Relaxed structures: BaBF5

In BaBF5, one B atom in 4 was replaced by Al, Si or Ge. All runs used one cell of 28 atoms, in which the atoms and the lattice relaxed.

BaBF5 (Pmn21), relaxed in vdW-DF3-opt2 (Quantum ESPRESSO):
{"group": "Pmn2_1", "cell": {"a": 4.991, "b": 8.473, "c": 4.476}, "sites": [["B", "2a", 0, 0.6384, 0.095], ["Ba", "2a", 0, 0.1601, 0.0004], ["F", "2a", 0, 0.4842, 0.9924], ["F", "2a", 0, 0.6479, 0.4081], ["F", "2a", 0, 0.9806, 0.498], ["F", "4b", 0.23, 0.7216, 0.9897]]}

Al substituting for B in BaBF5 (Pmn21), 1 in 4, relaxed in HSE06 (our DFT code):
28
Lattice="-5.0791 -0.0392 -4.5084 5.0791 -0.0392 -4.5084 0 -8.7932 -0.0752" pbc="T T T"
Al 0 -3.364 -8.644
F -1.38 -6.424 -6.957
F 1.38 -6.424 -6.957
F 0 -3.042 -7
F 0 -0.173 -6.773
Ba -2.475 -1.408 -6.747
Ba 2.475 -1.408 -6.747
B -2.494 -5.71 -6.461
B 2.494 -5.71 -6.461
F -2.439 -5.785 -5.075
F 2.439 -5.785 -5.075
F -2.526 -8.662 -4.601
F 2.526 -8.662 -4.601
Ba 0 -7.354 -4.563
F -3.746 -2.43 -4.642
F 3.746 -2.43 -4.642
F 0 -4.453 -4.367
F -1.134 -2.456 -4.429
F 1.134 -2.456 -4.429
B 0 -3.146 -3.957
F 0 -3.037 -2.56
F -1.423 -6.35 -2.378
F 1.423 -6.35 -2.378
F -2.597 -4.371 -2.402
F 2.597 -4.371 -2.402
F 0 -0.107 -2.288
Ba 0 -7.473 -0.117
F 0 -4.863 -0.119

Al substituting for B in BaBF5 (Pmn21), 1 in 4, relaxed in PBEsol (our DFT code):
28
Lattice="-5.0312 -0.0455 -4.4525 5.0312 -0.0455 -4.4525 0 -8.6627 -0.0876" pbc="T T T"
Al 0 -3.332 -8.523
F -1.351 -6.359 -6.887
F 1.351 -6.359 -6.887
F 0 -3.021 -6.868
Ba -2.454 -1.39 -6.673
Ba 2.454 -1.39 -6.673
F 0 -0.198 -6.693
B -2.47 -5.634 -6.395
B 2.47 -5.634 -6.395
F -2.414 -5.692 -5.001
F 2.414 -5.692 -5.001
F -2.495 -8.522 -4.567
F 2.495 -8.522 -4.567
F -3.699 -2.369 -4.571
F 3.699 -2.369 -4.571
Ba 0 -7.26 -4.535
F -1.14 -2.411 -4.373
F 1.14 -2.411 -4.373
F 0 -4.421 -4.313
B 0 -3.107 -3.899
F 0 -2.999 -2.491
F -1.392 -6.277 -2.363
F 1.392 -6.277 -2.363
F -2.574 -4.286 -2.412
F 2.574 -4.286 -2.412
F 0 -0.133 -2.275
Ba 0 -7.388 -0.142
F 0 -4.814 -0.147

Al substituting for B in BaBF5 (Pmn21), 1 in 4, relaxed in r2SCAN (our DFT code):
28
Lattice="-5.0537 -0.047 -4.4751 5.0537 -0.047 -4.4751 0 -8.6334 -0.0913" pbc="T T T"
Al 0 -3.334 -8.552
F -1.362 -6.299 -6.921
F 1.362 -6.299 -6.921
F 0 -3.085 -6.897
Ba -2.48 -1.406 -6.701
Ba 2.48 -1.406 -6.701
F 0 -0.219 -6.722
B -2.492 -5.599 -6.431
B 2.492 -5.599 -6.431
F -2.438 -5.644 -5.041
F 2.438 -5.644 -5.041
F -2.5 -8.482 -4.59
F 2.5 -8.482 -4.59
Ba 0 -7.229 -4.564
F -3.731 -2.366 -4.569
F 3.731 -2.366 -4.569
F -1.137 -2.427 -4.409
F 1.137 -2.427 -4.409
F 0 -4.427 -4.327
B 0 -3.112 -3.928
F 0 -2.993 -2.526
F -1.411 -6.261 -2.375
F 1.411 -6.261 -2.375
F -2.55 -4.254 -2.432
F 2.55 -4.254 -2.432
F 0 -0.158 -2.283
F 0 -4.786 -0.185
Ba 0 -7.368 -0.137

Al substituting for B in BaBF5 (Pmn21), 1 in 4, relaxed in vdW-DF3-opt2 (Quantum ESPRESSO):
28
Lattice="-5.0602 -0.0503 -4.4717 5.0602 -0.0503 -4.4717 0 -8.6019 -0.0981" pbc="T T T"
Al 0 -3.343 -8.543
F -1.354 -6.286 -6.923
F 1.354 -6.286 -6.923
F 0 -3.112 -6.87
Ba -2.486 -1.403 -6.693
Ba 2.486 -1.403 -6.693
F 0 -0.24 -6.708
B -2.494 -5.575 -6.434
B 2.494 -5.575 -6.434
F -2.434 -5.595 -5.036
F 2.434 -5.595 -5.036
F -2.501 -8.436 -4.589
F 2.501 -8.436 -4.589
Ba 0 -7.209 -4.567
F -3.733 -2.346 -4.558
F 3.733 -2.346 -4.558
F -1.145 -2.413 -4.405
F 1.145 -2.413 -4.405
F 0 -4.432 -4.337
B 0 -3.11 -3.925
F -2.547 -4.226 -2.468
F 2.547 -4.226 -2.468
F 0 -3.001 -2.511
F -1.409 -6.254 -2.372
F 1.409 -6.254 -2.372
F 0 -0.179 -2.281
F 0 -4.788 -0.218
Ba 0 -7.361 -0.143

Si substituting for B in BaBF5 (Pmn21), 1 in 4, spin-polarized, relaxed in HSE06 (our DFT code):
28
Lattice="-5.028 -0.0832 -4.5546 5.028 -0.0832 -4.5546 0 -8.8146 -0.1612" pbc="T T T"
Si 0 -3.731 -8.554
F 0 -2.728 -7.165
F -1.361 -6.446 -7.096
F 1.361 -6.446 -7.096
F 0 -8.9 -6.867
Ba -2.51 -1.492 -6.777
Ba 2.51 -1.492 -6.777
B -2.493 -5.788 -6.577
B 2.493 -5.788 -6.577
F -2.44 -5.935 -5.187
F 2.44 -5.935 -5.187
F -2.622 -8.814 -4.681
F 2.622 -8.814 -4.681
Ba 0 -7.404 -4.685
F -3.778 -2.785 -4.629
F 3.778 -2.785 -4.629
F -1.139 -2.446 -4.579
F 1.139 -2.446 -4.579
F 0 -4.436 -4.484
B 0 -3.123 -4.096
F 0 -2.963 -2.711
F -1.401 -6.397 -2.486
F 1.401 -6.397 -2.486
F -2.518 -4.384 -2.397
F 2.518 -4.384 -2.397
F 0 -0.117 -2.284
F 0 -4.739 -0.62
Ba 0 -7.442 -0.148

Si substituting for B in BaBF5 (Pmn21), 1 in 4, spin-polarized, relaxed in PBEsol (our DFT code):
28
Lattice="-4.9735 -0.0753 -4.4989 4.9735 -0.0753 -4.4989 0 -8.6809 -0.1465" pbc="T T T"
Si 0 -3.682 -8.437
F -1.324 -6.352 -6.989
F 1.324 -6.352 -6.989
F 0 -2.728 -7.005
F 0 -8.788 -6.815
Ba -2.484 -1.459 -6.714
Ba 2.484 -1.459 -6.714
B -2.467 -5.686 -6.478
B 2.467 -5.686 -6.478
F -2.421 -5.822 -5.08
F 2.421 -5.822 -5.08
F -2.562 -8.648 -4.635
F 2.562 -8.648 -4.635
Ba 0 -7.311 -4.632
F -3.725 -2.7 -4.553
F 3.725 -2.7 -4.553
F -1.145 -2.386 -4.521
F 1.145 -2.386 -4.521
F 0 -4.392 -4.432
B 0 -3.073 -4.038
F 0 -2.912 -2.645
F -1.372 -6.314 -2.449
F 1.372 -6.314 -2.449
F -2.49 -4.284 -2.37
F 2.49 -4.284 -2.37
F 0 -0.129 -2.258
F 0 -4.678 -0.657
Ba 0 -7.337 -0.152

Si substituting for B in BaBF5 (Pmn21), 1 in 4, spin-polarized, relaxed in r2SCAN (our DFT code):
28
Lattice="-4.9944 -0.0516 -4.522 4.9944 -0.0516 -4.522 0 -8.642 -0.1021" pbc="T T T"
Si 0 -3.631 -8.51
F 0 -2.737 -7.058
F -1.337 -6.275 -6.929
F 1.337 -6.275 -6.929
Ba -2.497 -1.426 -6.751
Ba 2.497 -1.426 -6.751
F 0 -0.093 -6.718
B -2.491 -5.613 -6.451
B 2.491 -5.613 -6.451
F -2.475 -5.723 -5.055
F 2.475 -5.723 -5.055
F -2.549 -8.563 -4.61
F 2.549 -8.563 -4.61
Ba 0 -7.25 -4.599
F -3.745 -2.671 -4.567
F 3.745 -2.671 -4.567
F -1.142 -2.387 -4.561
F 1.142 -2.387 -4.561
F 0 -4.383 -4.454
B 0 -3.062 -4.073
F 0 -2.895 -2.686
F -1.391 -6.281 -2.414
F 1.391 -6.281 -2.414
F -2.484 -4.247 -2.344
F 2.484 -4.247 -2.344
F 0 -0.131 -2.245
F 0 -4.613 -0.726
Ba 0 -7.271 -0.092

Ge substituting for B in BaBF5 (Pmn21), 1 in 4, spin-polarized, relaxed in HSE06 (our DFT code):
28
Lattice="-5.0145 -0.1228 -4.551 5.0145 -0.1228 -4.551 0 -8.9898 -0.2325" pbc="T T T"
Ge 0 -3.947 -8.496
F -1.33 -6.621 -7.234
F 1.33 -6.621 -7.234
F 0 -2.81 -7.012
F 0 -9.123 -6.942
Ba -2.482 -1.575 -6.757
Ba 2.482 -1.575 -6.757
B -2.456 -5.976 -6.682
B 2.456 -5.976 -6.682
F -2.367 -6.131 -5.297
F 2.367 -6.131 -5.297
F -2.598 -9.01 -4.756
F 2.598 -9.01 -4.756
Ba 0 -7.641 -4.75
F -3.711 -2.828 -4.642
F 3.711 -2.828 -4.642
F 0 -4.457 -4.465
F -1.136 -2.459 -4.496
F 1.136 -2.459 -4.496
B 0 -3.162 -4.034
F -1.416 -6.538 -2.577
F 1.416 -6.538 -2.577
F 0 -3.042 -2.644
F -2.548 -4.525 -2.495
F 2.548 -4.525 -2.495
F 0 -0.129 -2.291
F 0 -5.008 -0.649
Ba 0 -7.652 -0.254

Ge substituting for B in BaBF5 (Pmn21), 1 in 4, spin-polarized, relaxed in PBEsol (our DFT code):
28
Lattice="-4.9642 -0.1244 -4.497 4.9642 -0.1244 -4.497 0 -8.8365 -0.237" pbc="T T T"
Ge 0 -3.898 -8.375
F -1.297 -6.537 -7.15
F 1.297 -6.537 -7.15
F 0 -9.012 -6.906
F 0 -2.819 -6.838
Ba -2.456 -1.555 -6.695
Ba 2.456 -1.555 -6.695
B -2.431 -5.876 -6.61
B 2.431 -5.876 -6.61
F -2.347 -6.002 -5.216
F 2.347 -6.002 -5.216
F -2.539 -8.832 -4.73
F 2.539 -8.832 -4.73
Ba 0 -7.531 -4.723
F -3.666 -2.72 -4.561
F 3.666 -2.72 -4.561
F 0 -4.427 -4.399
F -1.141 -2.414 -4.435
F 1.141 -2.414 -4.435
B 0 -3.124 -3.971
F -1.387 -6.445 -2.558
F 1.387 -6.445 -2.558
F 0 -2.997 -2.572
F -2.533 -4.421 -2.509
F 2.533 -4.421 -2.509
F 0 -0.147 -2.277
F 0 -4.941 -0.679
Ba 0 -7.543 -0.281

Ge substituting for B in BaBF5 (Pmn21), 1 in 4, spin-polarized, relaxed in r2SCAN (our DFT code):
28
Lattice="-4.9938 -0.1072 -4.5197 4.9938 -0.1072 -4.5197 0 -8.7593 -0.2065" pbc="T T T"
Ge 0 -3.849 -8.432
F -1.313 -6.413 -7.114
F 1.313 -6.413 -7.114
F 0 -8.913 -6.918
F 0 -2.808 -6.892
Ba -2.482 -1.532 -6.734
Ba 2.482 -1.532 -6.734
B -2.467 -5.775 -6.595
B 2.467 -5.775 -6.595
F -2.409 -5.888 -5.203
F 2.409 -5.888 -5.203
F -2.537 -8.725 -4.721
F 2.537 -8.725 -4.721
Ba 0 -7.409 -4.713
F -3.702 -2.696 -4.57
F 3.702 -2.696 -4.57
F -1.14 -2.437 -4.484
F 1.14 -2.437 -4.484
F 0 -4.44 -4.414
B 0 -3.126 -4.009
F 0 -2.981 -2.617
F -1.409 -6.389 -2.537
F 1.409 -6.389 -2.537
F -2.502 -4.346 -2.482
F 2.502 -4.346 -2.482
F 0 -0.157 -2.278
F 0 -4.852 -0.739
Ba 0 -7.463 -0.239
